Relaxed structures: Fm-3m TiN(100) on P63/mmc Ti3AlC2(0001)

7 cells of TiN(100) on 8 of Ti3AlC2(0001), with [011] along [11-20]; the film is strained by +2.5% and +1.4% in the plane and −0.5% along its normal. The learned potential PET-MAD placed the film on the substrate, for up to three pairs of terminations. DFT then relaxed up to 6 Å on each side of the interface, with the rest of the substrate held and the rest of the film rigid, and the same atoms of each slab alone.

The interface (16 Al, 32 C, 42 N and 90 Ti atoms), relaxed in r2SCAN+rVV10:
180
Lattice="3.0669 0 0 0 21.2484 0 0 0 43.2" pbc="T T F"
Al 0.004 -0.002 7.114
Al 1.537 2.654 7.114
Al 0.004 5.311 7.114
Al 1.537 7.967 7.114
Al 0.004 10.623 7.114
Al 1.537 13.279 7.114
Al 0.004 15.935 7.114
Al 1.537 18.591 7.114
Ti 3.066 1.77 9.353
Ti 1.532 4.426 9.353
Ti 3.066 7.082 9.353
Ti 1.532 9.738 9.353
Ti 3.066 12.394 9.353
Ti 1.532 15.05 9.353
Ti 3.066 17.706 9.353
Ti 1.532 20.362 9.353
C 1.533 0.884 10.441
C 3.066 3.54 10.441
C 1.533 6.196 10.441
C 3.066 8.852 10.441
C 1.533 11.508 10.441
C 3.066 14.164 10.441
C 1.533 16.82 10.441
C 3.066 19.476 10.441
Ti 3.065 0 11.722
Ti 1.532 2.656 11.722
Ti 3.065 5.312 11.722
Ti 1.532 7.968 11.722
Ti 3.065 10.624 11.722
Ti 1.532 13.28 11.722
Ti 3.065 15.936 11.722
Ti 1.532 18.592 11.722
C 0 1.771 13.011
C 1.534 4.427 13.011
C 0 7.083 13.011
C 1.534 9.739 13.011
C 0 12.395 13.011
C 1.534 15.051 13.011
C 0 17.707 13.011
C 1.534 20.363 13.011
Ti 1.534 0.885 14.089
Ti 0 3.541 14.089
Ti 1.534 6.197 14.089
Ti 0 8.854 14.089
Ti 1.534 11.51 14.089
Ti 0 14.166 14.089
Ti 1.534 16.822 14.089
Ti 0 19.478 14.089
Al 0 0 16.369
Al 1.534 2.656 16.369
Al 0 5.312 16.369
Al 1.534 7.968 16.369
Al 0 10.624 16.369
Al 1.534 13.28 16.369
Al 0 15.936 16.369
Al 1.534 18.592 16.369
Ti 1.534 0.885 18.65
Ti 0 3.541 18.65
Ti 1.534 6.197 18.65
Ti 0 8.854 18.65
Ti 1.534 11.51 18.65
Ti 0 14.166 18.65
Ti 1.534 16.822 18.65
Ti 0 19.478 18.65
C 1.533 4.439 19.74
C 0 7.086 19.703
C 1.534 9.738 19.672
C 0 12.397 19.699
C 1.533 15.039 19.733
C 0 1.779 19.752
C 0 17.694 19.75
C 1.533 20.363 19.756
Ti 0 10.612 20.939
Ti 1.533 2.701 21.044
Ti 3.066 5.356 21.035
Ti 1.533 7.98 20.957
Ti 1.533 13.255 21.009
Ti 3.066 15.89 21.041
Ti 3.066 0.011 21.055
Ti 1.533 18.576 21.054
C 3.066 8.906 22.161
C 1.534 11.457 22.169
C 1.533 6.298 22.296
C 3.066 14.04 22.349
C 1.533 16.728 22.324
C 1.533 0.923 22.351
C 3.066 3.634 22.369
C 3.066 19.433 22.396
Ti 3.067 7.321 23.328
Ti 1.532 9.722 23.3
Ti 0.002 12.146 23.301
Ti 0 1.856 23.402
Ti 1.532 4.618 23.444
Ti 0 17.558 23.4
Ti 1.532 14.893 23.462
Ti 1.532 20.381 23.467
N 1.53 8.161 24.987
N 1.527 11.308 25.232
N 1.528 2.054 25.382
N 1.527 17.401 25.41
N 1.528 5.015 25.59
Ti 3.064 9.756 25.586
N 1.528 14.428 25.577
N 1.528 20.345 25.598
Ti 3.061 6.437 25.722
Ti 3.058 12.954 25.741
Ti 3.062 0.549 25.768
Ti 3.062 3.554 25.777
Ti 3.062 15.896 25.762
Ti 3.061 18.884 25.786
N 3.061 9.717 27.629
Ti 1.527 11.24 27.617
Ti 1.528 2.083 27.729
N 3.061 3.609 27.748
Ti 1.528 5.136 27.74
N 3.062 6.667 27.704
Ti 1.528 8.191 27.667
N 3.061 12.778 27.71
Ti 1.527 14.332 27.738
Ti 1.527 17.342 27.73
N 3.061 0.601 27.758
N 3.061 15.836 27.754
N 3.061 18.844 27.757
Ti 1.527 20.357 27.763
Ti 3.062 9.729 29.729
Ti 3.062 0.615 29.815
N 1.528 2.127 29.82
Ti 3.062 3.65 29.805
N 1.528 5.166 29.82
Ti 3.061 6.691 29.766
N 1.528 8.209 29.764
N 1.528 11.237 29.763
Ti 3.061 12.742 29.77
N 1.528 14.278 29.818
Ti 3.062 15.798 29.806
N 1.528 17.316 29.822
Ti 3.062 18.828 29.818
N 1.528 20.346 29.837
N 3.063 0.615 31.878
Ti 1.526 2.134 31.903
N 3.063 3.651 31.878
Ti 1.526 5.169 31.903
N 3.063 6.686 31.878
Ti 1.526 8.205 31.903
N 3.063 9.722 31.878
Ti 1.526 11.24 31.903
N 3.063 12.757 31.878
Ti 1.526 14.275 31.903
N 3.063 15.793 31.878
Ti 1.526 17.311 31.903
N 3.063 18.828 31.878
Ti 1.526 20.346 31.903
Ti 3.062 0.614 33.972
N 1.53 2.132 33.992
Ti 3.062 3.65 33.972
N 1.53 5.168 33.992
Ti 3.062 6.685 33.972
N 1.53 8.203 33.992
Ti 3.062 9.721 33.972
N 1.53 11.239 33.992
Ti 3.062 12.756 33.972
N 1.53 14.274 33.992
Ti 3.062 15.792 33.972
N 1.53 17.31 33.992
Ti 3.062 18.827 33.972
N 1.53 20.345 33.992
Ti 1.53 2.131 35.954
Ti 1.53 5.167 35.954
Ti 1.53 8.203 35.954
Ti 1.53 11.238 35.954
Ti 1.53 14.273 35.954
Ti 1.53 17.309 35.954
Ti 1.53 20.344 35.954
N 3.066 0.616 36.117
N 3.066 3.651 36.117
N 3.066 6.687 36.117
N 3.066 9.722 36.117
N 3.066 12.758 36.117
N 3.066 15.793 36.117
N 3.066 18.829 36.117

The strained slab of Fm-3m TiN(100) alone (42 N and 42 Ti atoms), relaxed in r2SCAN+rVV10:
84
Lattice="3.0669 0 0 0 21.2484 0 0 0 24" pbc="T T F"
N 1.526 2.128 6.738
N 1.526 5.163 6.738
N 1.526 8.199 6.738
N 1.526 11.235 6.738
N 1.526 14.27 6.739
N 1.526 17.305 6.738
N 1.526 20.341 6.739
Ti 3.059 0.61 6.894
Ti 3.059 3.645 6.894
Ti 3.059 6.681 6.894
Ti 3.059 9.716 6.894
Ti 3.059 12.751 6.894
Ti 3.059 15.788 6.894
Ti 3.058 18.823 6.894
N 3.059 0.61 8.852
Ti 1.526 2.127 8.891
N 3.059 3.646 8.852
Ti 1.526 5.165 8.891
N 3.059 6.681 8.852
Ti 1.526 8.198 8.891
N 3.059 9.717 8.852
Ti 1.526 11.236 8.891
N 3.059 12.752 8.852
Ti 1.526 14.27 8.891
N 3.059 15.788 8.852
Ti 1.526 17.305 8.891
N 3.059 18.823 8.852
Ti 1.525 20.342 8.891
Ti 3.059 0.611 10.941
Ti 3.059 3.646 10.941
Ti 3.059 6.681 10.941
Ti 3.059 9.717 10.941
Ti 3.059 12.752 10.941
Ti 3.059 15.789 10.941
Ti 3.059 18.823 10.941
N 1.526 2.128 10.982
N 1.526 5.163 10.982
N 1.526 8.199 10.982
N 1.526 11.235 10.982
N 1.526 14.27 10.982
N 1.526 17.306 10.982
N 1.525 20.341 10.982
N 3.061 0.61 13.037
N 3.061 3.646 13.037
N 3.061 6.681 13.037
N 3.061 9.717 13.037
N 3.061 12.752 13.037
N 3.061 15.788 13.037
N 3.061 18.823 13.037
Ti 1.524 2.129 13.063
Ti 1.524 5.164 13.063
Ti 1.524 8.2 13.063
Ti 1.524 11.235 13.063
Ti 1.524 14.271 13.063
Ti 1.524 17.306 13.063
Ti 1.524 20.342 13.063
Ti 3.059 0.61 15.132
Ti 3.059 3.645 15.132
Ti 3.059 6.68 15.132
Ti 3.059 9.716 15.132
Ti 3.059 12.751 15.132
Ti 3.059 15.787 15.132
Ti 3.059 18.822 15.132
N 1.528 2.128 15.152
N 1.528 5.163 15.152
N 1.528 8.199 15.152
N 1.528 11.234 15.152
N 1.528 14.27 15.152
N 1.528 17.305 15.152
N 1.528 20.34 15.152
Ti 1.528 2.127 17.113
Ti 1.528 5.162 17.113
Ti 1.528 8.198 17.113
Ti 1.528 11.233 17.113
Ti 1.528 14.269 17.113
Ti 1.528 17.304 17.113
Ti 1.528 20.34 17.113
N 3.063 0.611 17.276
N 3.063 3.646 17.276
N 3.063 6.682 17.276
N 3.063 9.717 17.276
N 3.063 12.753 17.276
N 3.063 15.788 17.276
N 3.063 18.824 17.276
